Relaxed crystal structures

Ba2Ti5O9 (P4/mmm), relaxed in r2SCAN+rVV10:
{"group": "P4/mmm", "cell": {"a": 3.991, "c": 12.233}, "sites": [["Ba", "2g", 0, 0, 0.1641], ["Ti", "1c", 0.5, 0.5, 0], ["Ti", "2e", 0, 0.5, 0.5], ["Ti", "2h", 0.5, 0.5, 0.3217], ["O", "1b", 0, 0, 0.5], ["O", "2f", 0, 0.5, 0], ["O", "2h", 0.5, 0.5, 0.1629], ["O", "4i", 0, 0.5, 0.3319]]}

Ti2NbO6 (P-31m), relaxed in r2SCAN+rVV10:
{"group": "P-31m", "cell": {"a": 4.983, "c": 4.428}, "sites": [["Ti", "2c", "1/3", "2/3", 0], ["Nb", "1b", 0, 0, 0.5], ["O", "6k", 0.3322, 0, 0.2409]]}

Ti2NbO6 (P42/mnm), relaxed in r2SCAN+rVV10:
{"group": "P4_2/mnm", "cell": {"a": 4.664, "c": 8.982}, "sites": [["Nb", "2a", 0, 0, 0], ["Ti", "4e", 0, 0, 0.334], ["O", "4f", 0.3055, 0.3055, 0], ["O", "8j", 0.3026, 0.3026, 0.3321]]}

HgTi5S8 (C2/m), relaxed in r2SCAN+rVV10:
{"group": "C2/m", "cell": {"a": 17.832, "b": 3.396, "c": 8.894, "beta": 103.92}, "sites": [["Hg", "2a", 0, 0, 0], ["Ti", "2d", 0, 0.5, 0.5], ["Ti", "4i", 0.1614, 0, 0.492], ["Ti", "4i", 0.2062, 0, 0.8519], ["S", "4i", 0.0754, 0, 0.6665], ["S", "4i", 0.2581, 0, 0.332], ["S", "4i", 0.3358, 0, -0.0006], ["S", "4i", 0.4107, 0, 0.6689]]}
